Relaxed point defects in CsZn4Ga5Se9Te3 (P1)

Each is one defect in a periodic cell, named by the atoms that it adds and removes. Nearby atoms may have rearranged, and its site needn't be the most stable one. Unless it was free, the lattice is the bulk crystal's, which may come from another functional.

One interstitial Ga atom (Cs3Ga16Se27Te9Zn12, charge +2, atomic moments summing to 0.6 μB), loosely relaxed in r2SCAN+rVV10:
67
Lattice="-6.2436 3.6033 -7.6682 5.3731 -4.8875 -7.686 -8.8544 -12.0448 7.7651" pbc="T T T"
Ga -1.874 -4.415 -11.97
Zn -3.491 0.574 -10.202
Se -1.017 -3.172 -10.035
Se -4.399 -1.559 -9.411
Ga 0.756 -4.546 -9.149
Se -5.177 -8.163 -8.861
Se -0.053 -6.599 -8.247
Ga -6.268 -1.037 -7.999
Cs -3.457 -4.92 -7.753
Zn -6.964 -7.797 -7.209
Te -6.915 -3.389 -7.059
Te 1.938 -3.407 -7.063
Te -8.069 -10.124 -6.646
Te -1.829 -1.682 -6.636
Te -2.469 -8.147 -5.962
Te -5.247 0.317 -5.96
Ga -6.291 -11.351 -5.254
Se -6.109 -6.569 -5.296
Se 2.748 -6.597 -5.323
Ga -8.844 -2.864 -5.305
Ga 0.027 -2.891 -5.307
Se -7.185 -13.491 -4.766
Se -9.819 -5.013 -4.832
Se -0.894 -5.027 -4.819
Ga -9.757 -9.72 -4.695
Ga -0.729 -9.673 -4.735
Ga -3.545 -1.261 -4.713
Ga -4.468 -7.973 -4.304
Se -10.676 -11.851 -4.159
Se -4.433 -3.414 -4.23
Se -1.659 -11.796 -3.845
Zn -8.015 -6.215 -3.749
Zn 0.907 -6.227 -3.727
Zn -5.546 -14.68 -3.493
Se -5.288 -10.111 -3.485
Se 0.836 -1.668 -3.377
Se -8.048 -1.635 -3.4
Zn -2.552 -4.512 -3.114
Zn -8.857 -13.029 -3.011
Zn -11.315 -4.689 -2.979
Se -8.758 -8.456 -2.894
Se 0.183 -8.482 -2.875
Se -2.654 -0.009 -2.841
Zn -6.105 -2.953 -2.54
Se -3.536 -6.741 -2.416
Zn -3.574 -11.43 -2.318
Se -12.49 -6.785 -2.255
Se -7.003 -5.155 -1.792
Se -4.409 -13.605 -1.654
Ga -10.688 -8.23 -1.503
Ga -1.775 -8.115 -1.502
Se -7.903 -11.654 -1.21
Se -1.717 -3.238 -1.231
Cs -5.816 -8.521 -0.567
Se -11.6 -10.162 -0.489
Se -2.623 -10.139 -0.514
Ga -8.776 -4.592 -0.325
Ga -6.296 -13.107 -0.23
Cs -0.009 -0.104 -0.083
Zn -9.706 -11.428 0.379
Zn -3.498 -2.907 0.421
Te -9.688 -6.924 0.648
Te -4.49 -5.312 1.015
Te -5.232 -11.681 1.742
Ga -7.825 -8.322 2.022
Se -8.995 -10.376 2.604
Ga -7.111 -11.679 3.529

Se in place of one Cs atom (Cs2Ga15Se28Te9Zn12, charge +1), loosely relaxed in r2SCAN+rVV10:
66
Lattice="-6.2436 3.6033 -7.6682 5.3731 -4.8875 -7.686 -8.8544 -12.0448 7.7651" pbc="T T T"
Ga -1.853 -4.397 -11.984
Zn -3.501 0.602 -10.174
Se -0.989 -3.2 -10.019
Se -4.4 -1.561 -9.429
Ga 0.8 -4.589 -9.192
Se -5.184 -8.139 -8.979
Se -0.035 -6.614 -8.244
Ga -6.257 -1.006 -8.013
Cs -3.449 -4.935 -7.753
Zn -6.905 -7.595 -7.417
Te 1.933 -3.478 -7.064
Te -6.915 -3.377 -7.055
Te -1.836 -1.67 -6.644
Te -7.973 -9.973 -6.436
Te -5.247 0.375 -5.994
Te -2.521 -8.182 -5.949
Se -6.205 -6.739 -5.255
Se 2.757 -6.573 -5.301
Ga -8.843 -2.853 -5.303
Ga -0.001 -2.881 -5.27
Ga -6.077 -11.506 -5.231
Se -9.788 -5.012 -4.837
Se -0.927 -5.034 -4.804
Ga -0.759 -9.754 -4.709
Ga -3.597 -1.284 -4.743
Se -7.1 -13.541 -4.632
Ga -9.827 -9.705 -4.506
Se -1.694 -11.91 -4.209
Ga -4.48 -8.063 -4.246
Se -4.469 -3.453 -4.226
Se -10.647 -11.891 -4.131
Zn -8.07 -6.233 -3.67
Zn 0.889 -6.241 -3.736
Se -5.328 -10.18 -3.353
Se 0.824 -1.651 -3.362
Se -8.03 -1.617 -3.406
Zn -11.457 -4.636 -3.105
Zn -2.601 -4.564 -3.077
Zn -8.839 -13.054 -2.946
Se 0.115 -8.468 -2.87
Se -2.6 -0.119 -2.854
Se -8.826 -8.431 -2.751
Zn -3.267 -11.328 -2.521
Zn -6.125 -2.976 -2.521
Se -3.677 -6.777 -2.341
Se -12.542 -6.712 -2.265
Se -7.053 -5.152 -1.742
Se -4.45 -13.579 -1.648
Ga -1.823 -8.057 -1.49
Ga -10.811 -8.125 -1.382
Se -1.719 -3.242 -1.251
Se -7.955 -11.661 -1.148
Se -11.647 -10.143 -0.464
Se -2.681 -10.117 -0.54
Ga -8.899 -4.647 -0.301
Ga -6.406 -13.121 -0.13
Cs -6.126 -8.524 -0.037
Se -3.598 -14.992 0.101
Zn -3.452 -2.885 0.433
Zn -9.737 -11.338 0.517
Te -9.592 -6.993 0.666
Te -4.463 -5.265 1.029
Te -5.248 -11.751 1.81
Se -8.807 -10.157 2.477
Ga -7.227 -11.604 3.545
Zn -10.715 -10.061 3.967

Se in place of one Cs atom (Cs2Ga15Se28Te9Zn12, charge +3), loosely relaxed in r2SCAN+rVV10:
66
Lattice="-6.2436 3.6033 -7.6682 5.3731 -4.8875 -7.686 -8.8544 -12.0448 7.7651" pbc="T T T"
Ga -1.672 -4.381 -12.008
Zn -4.076 0.605 -10.109
Se -0.925 -3.142 -10.04
Se -4.471 -1.598 -9.393
Ga 0.863 -4.629 -9.313
Se -5.279 -8.128 -8.899
Se -0.056 -6.523 -8.259
Ga -3.556 -9.502 -8.023
Ga -6.383 -1.054 -7.974
Cs -3.544 -4.987 -7.765
Zn -7.066 -7.855 -7.233
Te -6.971 -3.385 -7.033
Te 1.889 -3.337 -7.026
Te -1.834 -1.704 -6.721
Te -8.109 -10.272 -6.625
Se 3.851 -4.79 -6.198
Te -5.191 0.464 -6.141
Te -2.553 -8.161 -5.962
Se -6.116 -6.581 -5.366
Ga -6.148 -11.334 -5.301
Se 2.619 -6.688 -5.328
Ga -8.881 -2.808 -5.301
Ga -0.128 -2.836 -5.134
Se -7.112 -13.483 -4.817
Se -1.006 -5.012 -4.843
Se -9.795 -4.942 -4.793
Ga -3.574 -1.212 -4.78
Ga -0.848 -9.731 -4.723
Ga -9.51 -9.531 -4.605
Ga -4.541 -8.002 -4.275
Se -4.496 -3.347 -4.26
Se -1.719 -11.889 -4.249
Zn -7.905 -6.048 -3.78
Zn 0.607 -6.218 -3.577
Se -5.338 -10.117 -3.403
Se -8.033 -1.491 -3.443
Se -10.558 -11.452 -3.347
Se 0.633 -1.451 -3.332
Zn -2.718 -4.586 -3.085
Zn -11.489 -4.531 -3.082
Zn -8.539 -13.122 -2.923
Se 0.083 -8.485 -2.864
Se -2.557 0.012 -2.949
Se -8.549 -8.27 -2.841
Zn -3.388 -11.438 -2.55
Zn -6.161 -2.914 -2.543
Se -3.689 -6.765 -2.341
Se -12.498 -6.734 -2.262
Se -4.163 -13.685 -1.791
Se -7.031 -5.05 -1.742
Ga -10.562 -7.933 -1.58
Ga -1.892 -8.127 -1.468
Se -1.701 -3.207 -1.344
Se -7.643 -11.856 -1.074
Se -11.01 -10.382 -1.121
Se -2.702 -10.191 -0.577
Ga -5.803 -13.085 -0.237
Cs -6.074 -8.485 -0.032
Zn -3.516 -2.936 0.19
Zn -9.379 -11.543 0.593
Te -9.576 -7.002 0.646
Te -4.482 -5.196 1.046
Te -5.11 -11.704 1.862
Se -8.771 -10.114 2.412
Ga -7.155 -11.513 3.489
Zn -10.694 -9.787 3.986

Se in place of one Cs atom (Cs2Ga15Se28Te9Zn12, charge -1), loosely relaxed in r2SCAN+rVV10:
66
Lattice="-6.2436 3.6033 -7.6682 5.3731 -4.8875 -7.686 -8.8544 -12.0448 7.7651" pbc="T T T"
Ga -1.967 -4.338 -11.924
Zn -3.454 0.654 -10.134
Se -0.953 -3.149 -10.031
Se -4.473 -1.521 -9.432
Ga 0.859 -4.501 -9.155
Se -5.28 -8.105 -8.864
Se -0.037 -6.533 -8.261
Ga -6.395 -0.987 -8.125
Ga -3.559 -9.496 -7.994
Cs -3.507 -4.878 -7.738
Zn -7.066 -7.85 -7.177
Te -7.003 -3.32 -7.068
Se -5.991 2.651 -7.093
Te 2.072 -3.465 -7.042
Te -1.775 -1.616 -6.661
Te -8.054 -10.226 -6.583
Te -5.457 0.475 -6.097
Te -2.551 -8.146 -5.945
Ga -6.154 -11.364 -5.257
Se -6.164 -6.565 -5.284
Ga 0.109 -2.854 -5.316
Ga -8.913 -2.833 -5.266
Se 2.619 -6.548 -5.237
Se -9.839 -4.977 -4.759
Se -0.966 -4.961 -4.849
Se -6.988 -13.505 -4.665
Ga -0.832 -9.736 -4.673
Ga -3.388 -1.11 -4.698
Ga -9.705 -9.749 -4.617
Ga -4.548 -8 -4.261
Se -4.49 -3.215 -4.299
Se -1.732 -11.877 -4.158
Se -10.641 -11.863 -4.067
Zn -8.038 -6.218 -3.696
Zn 0.763 -6.234 -3.708
Se -5.334 -10.09 -3.369
Se 0.836 -1.651 -3.353
Se -8.088 -1.586 -3.371
Zn -2.69 -4.548 -3.158
Zn -8.744 -13.017 -3.043
Zn -11.518 -4.594 -3.007
Se 0.052 -8.451 -2.834
Se -8.78 -8.424 -2.81
Se -2.529 0.075 -2.833
Zn -3.428 -11.434 -2.466
Zn -6.134 -2.905 -2.527
Se -3.697 -6.742 -2.352
Se -12.541 -6.757 -2.237
Se -7.067 -5.071 -1.759
Se -4.241 -13.581 -1.616
Ga -1.907 -8.116 -1.462
Ga -10.736 -8.108 -1.392
Se -1.854 -3.222 -1.336
Se -7.814 -11.73 -1.169
Se -2.711 -10.154 -0.518
Se -11.483 -10.157 -0.438
Ga -6.15 -13.148 -0.235
Cs -6.14 -8.537 -0.02
Zn -3.49 -2.849 0.446
Zn -9.555 -11.317 0.486
Te -9.565 -6.95 0.677
Te -4.517 -5.225 1.063
Te -5.194 -11.765 1.822
Se -8.73 -10.147 2.477
Ga -7.176 -11.618 3.53
Zn -10.556 -9.746 4.108

Se in place of one Cs atom (Cs2Ga15Se28Te9Zn12, charge -3), relaxed in r2SCAN+rVV10:
66
Lattice="-6.2436 3.6033 -7.6682 5.3731 -4.8875 -7.686 -8.8544 -12.0448 7.7651" pbc="T T T"
Ga -1.614 -4.356 -12.125
Zn -3.458 0.643 -10.161
Se -0.926 -3.192 -10.035
Se -4.477 -1.475 -9.399
Ga 0.929 -4.526 -9.178
Se -5.264 -8.11 -8.85
Se -0.061 -6.538 -8.27
Ga -3.566 -9.519 -7.962
Ga -6.34 -0.725 -8.044
Cs -3.456 -4.839 -7.75
Se -6.175 3.253 -7.725
Zn -7.065 -7.882 -7.157
Te -6.937 -3.183 -7.059
Te 2.039 -3.496 -6.994
Te -8.067 -10.243 -6.597
Te -1.942 -1.61 -6.552
Te -5.428 1.237 -6.48
Te -2.544 -8.13 -5.937
Ga 0.006 -2.819 -5.358
Se -6.155 -6.585 -5.292
Ga -8.849 -2.791 -5.264
Ga -6.176 -11.371 -5.247
Se 2.686 -6.625 -5.208
Se -0.946 -4.991 -4.823
Se -9.791 -4.949 -4.772
Ga -4.139 -0.987 -4.842
Ga -0.816 -9.721 -4.66
Se -7.01 -13.487 -4.616
Ga -9.697 -9.784 -4.61
Se -4.525 -3.46 -4.26
Ga -4.54 -8.008 -4.247
Se -10.61 -11.901 -4.057
Se -1.725 -11.865 -4.13
Zn -8.011 -6.206 -3.696
Zn 0.837 -6.188 -3.707
Se -5.34 -10.098 -3.359
Se 0.831 -1.67 -3.365
Se -7.987 -1.535 -3.422
Zn -2.702 -4.572 -3.159
Zn -11.475 -4.578 -3.028
Se -2.634 -0.062 -2.968
Zn -8.754 -13.057 -2.941
Se -8.75 -8.423 -2.828
Se 0.065 -8.426 -2.831
Zn -6.108 -2.953 -2.548
Zn -3.447 -11.459 -2.437
Se -3.688 -6.79 -2.329
Se -12.496 -6.73 -2.254
Se -7.089 -5.107 -1.716
Se -4.27 -13.618 -1.644
Ga -10.715 -8.113 -1.418
Ga -1.856 -8.072 -1.405
Se -1.924 -3.208 -1.372
Se -7.808 -11.756 -1.093
Se -11.421 -10.164 -0.484
Se -2.675 -10.149 -0.508
Ga -6.149 -13.221 -0.202
Cs -6.14 -8.552 0.011
Zn -3.49 -2.789 0.442
Zn -9.6 -11.451 0.561
Te -9.582 -6.979 0.688
Te -4.503 -5.213 1.084
Te -5.199 -11.806 1.848
Se -8.756 -10.164 2.502
Ga -7.202 -11.632 3.559
Zn -10.642 -9.917 4.136

Se in place of one Cs atom (Cs2Ga15Se28Te9Zn12, charge +2, atomic moments summing to 0.6 μB), loosely relaxed in r2SCAN+rVV10:
66
Lattice="-6.2436 3.6033 -7.6682 5.3731 -4.8875 -7.686 -8.8544 -12.0448 7.7651" pbc="T T T"
Se -1.886 -1.261 -13.521
Ga -1.651 -4.456 -11.925
Zn -4.036 0.664 -10.107
Se -0.922 -3.17 -9.995
Se -4.481 -1.561 -9.396
Ga 0.894 -4.59 -9.236
Se -5.279 -8.13 -8.903
Se -0.016 -6.537 -8.236
Ga -6.366 -1.045 -7.956
Cs -3.544 -4.976 -7.749
Zn -7.073 -7.864 -7.242
Te 1.922 -3.303 -7.095
Te -6.961 -3.383 -7.021
Te -8.116 -10.28 -6.652
Te -1.868 -1.659 -6.744
Te -5.192 0.43 -6.082
Te -2.549 -8.169 -5.986
Se -6.14 -6.592 -5.36
Ga -6.171 -11.339 -5.302
Ga -8.86 -2.827 -5.26
Ga -0.054 -2.828 -5.315
Se 2.796 -6.595 -5.233
Se -0.979 -4.983 -4.877
Se -7.1 -13.494 -4.791
Se -9.809 -4.954 -4.799
Ga -3.532 -1.214 -4.756
Ga -9.619 -9.654 -4.651
Ga -0.828 -9.706 -4.715
Se -1.711 -11.859 -4.254
Ga -4.527 -7.986 -4.285
Se -4.467 -3.35 -4.235
Zn -7.96 -6.142 -3.769
Se -10.677 -11.762 -3.663
Zn 0.62 -6.164 -3.588
Se -5.337 -10.092 -3.419
Se -8.014 -1.568 -3.368
Se 0.626 -1.488 -3.436
Zn -2.656 -4.557 -3.098
Zn -11.504 -4.543 -3.082
Zn -8.579 -13.129 -2.922
Se -8.673 -8.357 -2.876
Se 0.109 -8.444 -2.87
Se -2.55 0.018 -2.926
Zn -3.406 -11.429 -2.56
Zn -6.119 -2.967 -2.495
Se -3.656 -6.742 -2.353
Se -12.544 -6.72 -2.296
Se -4.224 -13.626 -1.768
Se -7.047 -5.11 -1.748
Ga -10.674 -8.008 -1.554
Ga -1.869 -8.108 -1.468
Se -1.667 -3.181 -1.326
Se -7.743 -11.731 -1.142
Se -11.196 -10.309 -0.999
Se -2.692 -10.172 -0.593
Ga -5.978 -13.057 -0.292
Ga -8.942 -4.643 -0.344
Cs -6.076 -8.448 -0.041
Zn -3.439 -2.843 0.242
Zn -9.519 -11.438 0.512
Te -9.609 -6.999 0.628
Te -4.407 -5.118 1.093
Te -5.149 -11.734 1.82
Se -8.791 -10.103 2.386
Ga -7.188 -11.515 3.455
Zn -10.663 -9.79 3.996

Se in place of one Cs atom (Cs2Ga15Se28Te9Zn12, charge -2, atomic moments summing to 0.6 μB), relaxed in r2SCAN+rVV10:
66
Lattice="-6.2436 3.6033 -7.6682 5.3731 -4.8875 -7.686 -8.8544 -12.0448 7.7651" pbc="T T T"
Ga -1.82 -4.273 -12.028
Zn -3.459 0.651 -10.135
Se -0.936 -3.167 -10.014
Se -4.462 -1.501 -9.398
Ga 0.906 -4.519 -9.164
Se -5.273 -8.112 -8.853
Se -0.043 -6.538 -8.265
Ga -3.566 -9.512 -7.97
Ga -6.344 -0.866 -8.042
Cs -3.475 -4.872 -7.742
Se -6.149 2.956 -7.423
Zn -7.07 -7.883 -7.159
Te 2.063 -3.474 -7.021
Te -6.958 -3.264 -7.047
Te -8.072 -10.254 -6.597
Te -1.822 -1.635 -6.61
Te -5.362 0.807 -6.229
Te -2.552 -8.141 -5.93
Ga -6.178 -11.383 -5.252
Se -6.162 -6.584 -5.285
Ga -8.875 -2.8 -5.271
Ga 0.076 -2.849 -5.311
Se 2.636 -6.547 -5.236
Se -0.94 -4.991 -4.819
Se -9.812 -4.948 -4.758
Ga -3.695 -1.104 -4.774
Ga -0.826 -9.734 -4.665
Se -7.016 -13.515 -4.647
Ga -9.706 -9.776 -4.616
Se -4.483 -3.39 -4.261
Ga -4.552 -8.017 -4.247
Se -10.637 -11.884 -4.055
Se -1.735 -11.874 -4.142
Zn -8.032 -6.222 -3.698
Zn 0.805 -6.222 -3.678
Se -5.344 -10.11 -3.364
Se -7.982 -1.528 -3.436
Se 0.827 -1.656 -3.341
Zn -2.677 -4.589 -3.13
Zn -8.755 -13.037 -2.992
Zn -11.503 -4.589 -3.014
Se -2.556 -0.021 -2.879
Se 0.07 -8.455 -2.829
Se -8.773 -8.432 -2.818
Zn -6.102 -2.938 -2.538
Zn -3.443 -11.452 -2.446
Se -3.684 -6.793 -2.33
Se -12.524 -6.743 -2.234
Se -7.09 -5.085 -1.743
Se -4.266 -13.608 -1.637
Ga -10.731 -8.115 -1.4
Ga -1.864 -8.108 -1.422
Se -1.862 -3.233 -1.339
Se -7.824 -11.734 -1.134
Se -2.689 -10.16 -0.505
Se -11.474 -10.155 -0.443
Ga -6.159 -13.176 -0.229
Cs -6.142 -8.549 -0.003
Zn -3.479 -2.821 0.436
Zn -9.59 -11.382 0.525
Te -9.581 -6.969 0.688
Te -4.51 -5.21 1.073
Te -5.202 -11.789 1.832
Se -8.746 -10.167 2.495
Ga -7.185 -11.627 3.553
Zn -10.612 -9.852 4.119

Se in place of one Zn atom (Cs3Ga15Se28Te9Zn11, charge +2), relaxed in r2SCAN+rVV10:
66
Lattice="-6.2436 3.6033 -7.6682 5.3731 -4.8875 -7.686 -8.8544 -12.0448 7.7651" pbc="T T T"
Ga -1.882 -4.374 -11.929
Zn -3.471 0.627 -10.22
Se -0.982 -3.143 -10.022
Se -4.394 -1.519 -9.43
Ga 0.816 -4.51 -9.166
Se -5.156 -8.136 -8.959
Se -0.028 -6.544 -8.229
Ga -6.247 -1.002 -8.003
Ga -3.475 -9.552 -7.92
Cs -3.433 -4.854 -7.755
Se -7.035 -7.728 -7.202
Te 1.958 -3.393 -7.059
Te -6.942 -3.357 -7.029
Te -1.836 -1.637 -6.645
Te -8.05 -10.159 -6.533
Te -2.51 -8.112 -5.942
Te -5.266 0.324 -5.932
Se 2.755 -6.547 -5.286
Ga 0.015 -2.855 -5.317
Ga -8.868 -2.809 -5.271
Ga -6.107 -11.37 -5.2
Se -6.089 -6.524 -5.141
Se -7.143 -13.455 -4.771
Se -9.815 -4.966 -4.786
Se -0.927 -4.995 -4.806
Ga -0.779 -9.712 -4.678
Ga -3.537 -1.26 -4.714
Ga -9.823 -9.656 -4.573
Se -10.623 -11.849 -4.171
Se -1.734 -11.848 -4.187
Ga -4.412 -8.033 -4.183
Se -4.461 -3.411 -4.196
Zn 0.88 -6.188 -3.727
Zn -8.119 -6.186 -3.606
Se -8.052 -1.61 -3.354
Se 0.856 -1.63 -3.416
Se -5.358 -10.068 -3.327
Zn -11.554 -4.626 -3.108
Zn -2.586 -4.53 -3.082
Zn -8.794 -13.013 -2.997
Se -2.621 0.024 -2.89
Se -8.8 -8.415 -2.792
Se 0.116 -8.43 -2.848
Zn -3.47 -11.517 -2.546
Zn -6.104 -2.916 -2.489
Se -12.578 -6.73 -2.272
Se -3.684 -6.72 -2.282
Se -4.38 -13.609 -1.703
Se -7.035 -5.105 -1.721
Ga -1.813 -8.013 -1.478
Ga -10.785 -8.098 -1.418
Se -7.908 -11.665 -1.175
Se -1.731 -3.239 -1.22
Se -2.828 -10.073 -0.628
Se -11.599 -10.133 -0.507
Ga -6.253 -13.107 -0.272
Cs -0.009 -0.118 -0.142
Cs -6.2 -8.485 0.016
Zn -9.679 -11.334 0.498
Zn -3.482 -2.853 0.453
Te -9.617 -6.966 0.683
Te -4.484 -5.227 1.056
Te -5.225 -11.715 1.761
Se -8.815 -10.124 2.445
Ga -7.222 -11.578 3.463
Zn -10.71 -9.828 4.003

Se in place of one Ga atom (Cs3Ga14Se28Te9Zn12, charge +1), relaxed in r2SCAN+rVV10:
66
Lattice="-6.2436 3.6033 -7.6682 5.3731 -4.8875 -7.686 -8.8544 -12.0448 7.7651" pbc="T T T"
Ga -1.863 -4.4 -11.953
Zn -3.485 0.611 -10.184
Se -0.987 -3.156 -10.015
Se -4.415 -1.533 -9.42
Ga 0.82 -4.527 -9.18
Se -5.255 -8.086 -8.857
Se -0.023 -6.549 -8.241
Ga -3.555 -9.489 -7.967
Ga -6.286 -1.044 -7.993
Cs -3.497 -4.924 -7.735
Cs -6.182 3.522 -7.743
Zn -7.023 -7.741 -7.195
Te 1.97 -3.501 -6.994
Te -6.952 -3.38 -7.015
Te -8.04 -10.105 -6.573
Te -1.828 -1.65 -6.647
Te -5.251 0.315 -5.959
Te -2.542 -8.131 -5.928
Se 2.738 -6.567 -5.29
Ga -0.007 -2.87 -5.275
Ga -8.885 -2.84 -5.266
Ga -6.164 -11.303 -5.245
Se -6.153 -6.552 -5.246
Se -0.937 -5.01 -4.803
Se -7.106 -13.445 -4.736
Ga -0.812 -9.713 -4.685
Se -9.828 -4.989 -4.731
Ga -3.535 -1.263 -4.696
Ga -9.706 -9.733 -4.612
Se -1.717 -11.869 -4.2
Ga -4.524 -7.975 -4.236
Se -4.45 -3.401 -4.2
Se -10.668 -11.857 -4.139
Zn -8.007 -6.191 -3.664
Zn 0.852 -6.23 -3.71
Se -8.054 -1.598 -3.363
Se 0.861 -1.619 -3.407
Se -5.331 -10.082 -3.342
Zn -8.827 -13.052 -3.054
Zn -2.606 -4.556 -3.062
Zn -11.505 -4.517 -3.011
Se 0.101 -8.444 -2.851
Se -2.592 0.026 -2.877
Se -8.83 -8.412 -2.801
Zn -3.374 -11.386 -2.511
Zn -6.129 -2.945 -2.502
Se -12.577 -6.703 -2.258
Se -3.646 -6.742 -2.317
Se -4.246 -13.623 -1.786
Se -7.061 -5.094 -1.705
Ga -1.847 -8.101 -1.453
Ga -10.776 -8.073 -1.393
Se -8.033 -11.544 -1.253
Se -1.718 -3.221 -1.226
Se -11.627 -10.117 -0.49
Se -2.696 -10.146 -0.535
Se -6.252 -13.035 -0.321
Cs -6.138 -8.46 -0.053
Zn -3.486 -2.886 0.44
Zn -9.744 -11.312 0.54
Te -9.614 -6.948 0.685
Te -4.494 -5.24 1.066
Te -5.141 -11.605 1.88
Se -8.79 -10.119 2.434
Ga -7.214 -11.555 3.505
Zn -10.702 -9.835 3.972

Se in place of one Ga atom (Cs3Ga14Se28Te9Zn12, charge +2, atomic moments summing to 0.6 μB), loosely relaxed in r2SCAN+rVV10:
66
Lattice="-6.2436 3.6033 -7.6682 5.3731 -4.8875 -7.686 -8.8544 -12.0448 7.7651" pbc="T T T"
Ga -1.852 -4.384 -11.976
Zn -3.485 0.599 -10.172
Se -0.979 -3.162 -10.014
Se -4.412 -1.544 -9.417
Ga 0.823 -4.569 -9.206
Se -5.249 -8.065 -8.861
Se -0.038 -6.566 -8.245
Ga -3.554 -9.473 -7.971
Ga -6.286 -1.045 -7.994
Cs -6.153 3.506 -7.751
Cs -3.493 -4.927 -7.737
Zn -7.009 -7.722 -7.196
Te 1.986 -3.559 -6.979
Te -6.937 -3.389 -7.025
Te -1.809 -1.661 -6.657
Te -8.034 -10.091 -6.59
Te -5.238 0.323 -5.969
Te -2.539 -8.139 -5.921
Ga -6.156 -11.291 -5.257
Se 2.696 -6.556 -5.323
Ga -8.881 -2.869 -5.301
Ga -0.011 -2.882 -5.255
Se -6.147 -6.54 -5.244
Se -0.942 -5.017 -4.799
Se -7.107 -13.433 -4.747
Ga -0.825 -9.728 -4.673
Se -9.839 -5.028 -4.693
Ga -3.53 -1.267 -4.703
Ga -9.685 -9.721 -4.622
Se -1.747 -11.885 -4.177
Ga -4.52 -7.964 -4.239
Se -4.457 -3.396 -4.208
Se -10.654 -11.837 -4.122
Zn 0.838 -6.238 -3.699
Zn -7.982 -6.214 -3.646
Se -8.079 -1.587 -3.404
Se 0.88 -1.615 -3.413
Se -5.353 -10.063 -3.348
Zn -8.82 -13.067 -3.064
Zn -2.621 -4.56 -3.063
Zn -11.523 -4.507 -2.99
Se -2.573 0.01 -2.876
Se 0.106 -8.457 -2.85
Se -8.824 -8.428 -2.789
Zn -3.396 -11.327 -2.504
Zn -6.15 -2.93 -2.527
Se -12.566 -6.706 -2.266
Se -3.651 -6.738 -2.314
Se -4.367 -13.568 -1.743
Se -7.06 -5.079 -1.705
Ga -1.844 -8.09 -1.464
Ga -10.766 -8.069 -1.375
Se -7.97 -11.584 -1.229
Se -1.713 -3.222 -1.237
Se -11.591 -10.132 -0.49
Se -2.691 -10.129 -0.525
Se -6.264 -13.063 -0.258
Cs -6.144 -8.418 -0.08
Zn -3.496 -2.914 0.41
Zn -9.731 -11.319 0.568
Te -9.599 -6.934 0.686
Te -4.511 -5.261 1.071
Te -5.117 -11.531 1.861
Se -8.793 -10.095 2.457
Ga -7.215 -11.546 3.501
Zn -10.739 -9.858 3.96

Te in place of one Cs atom (Cs2Ga15Se27Te10Zn12, charge +1), loosely relaxed in r2SCAN+rVV10:
66
Lattice="-6.2436 3.6033 -7.6682 5.3731 -4.8875 -7.686 -8.8544 -12.0448 7.7651" pbc="T T T"
Ga -1.866 -4.394 -11.992
Zn -3.512 0.605 -10.166
Se -1 -3.192 -10.033
Se -4.402 -1.561 -9.433
Ga 0.778 -4.591 -9.213
Se -5.181 -8.125 -8.961
Se -0.044 -6.612 -8.253
Ga -3.527 -9.527 -7.98
Ga -6.26 -1.006 -8.019
Cs -3.453 -4.932 -7.752
Zn -6.886 -7.591 -7.369
Te 1.882 -3.461 -7.082
Te -6.909 -3.368 -7.048
Te -1.842 -1.668 -6.646
Te -7.906 -9.983 -6.403
Te -5.258 0.375 -5.997
Te -2.523 -8.177 -5.943
Se 2.749 -6.565 -5.311
Ga -8.848 -2.857 -5.305
Ga -6.049 -11.494 -5.211
Se -6.168 -6.681 -5.238
Ga -0.027 -2.872 -5.246
Se -9.791 -5.013 -4.829
Se -0.937 -5.03 -4.796
Se -7.115 -13.533 -4.693
Ga -0.764 -9.747 -4.708
Ga -3.606 -1.283 -4.747
Ga -9.789 -9.701 -4.508
Se -1.689 -11.907 -4.208
Ga -4.481 -8.059 -4.24
Se -4.473 -3.448 -4.225
Se -10.639 -11.883 -4.11
Zn -8.058 -6.225 -3.673
Zn 0.883 -6.242 -3.739
Se -8.036 -1.615 -3.413
Se 0.822 -1.641 -3.358
Se -5.305 -10.176 -3.33
Zn -11.449 -4.612 -3.093
Zn -2.615 -4.567 -3.066
Zn -8.814 -13.067 -2.97
Se 0.114 -8.466 -2.868
Se -2.615 -0.107 -2.863
Se -8.815 -8.419 -2.745
Zn -3.256 -11.332 -2.513
Zn -6.136 -2.98 -2.525
Se -3.669 -6.784 -2.331
Se -12.527 -6.712 -2.292
Se -4.485 -13.589 -1.707
Se -7.056 -5.146 -1.736
Ga -1.818 -8.065 -1.476
Ga -10.8 -8.117 -1.381
Se -1.721 -3.235 -1.252
Se -7.962 -11.66 -1.169
Se -11.64 -10.138 -0.468
Se -2.66 -10.132 -0.526
Ga -6.402 -13.109 -0.155
Cs -6.121 -8.533 -0.025
Te -3.649 -15.22 0.165
Zn -3.46 -2.883 0.426
Zn -9.733 -11.337 0.51
Te -9.575 -6.992 0.67
Te -4.467 -5.261 1.033
Te -5.228 -11.766 1.801
Se -8.807 -10.162 2.468
Ga -7.216 -11.609 3.521
Zn -10.742 -10.044 3.942
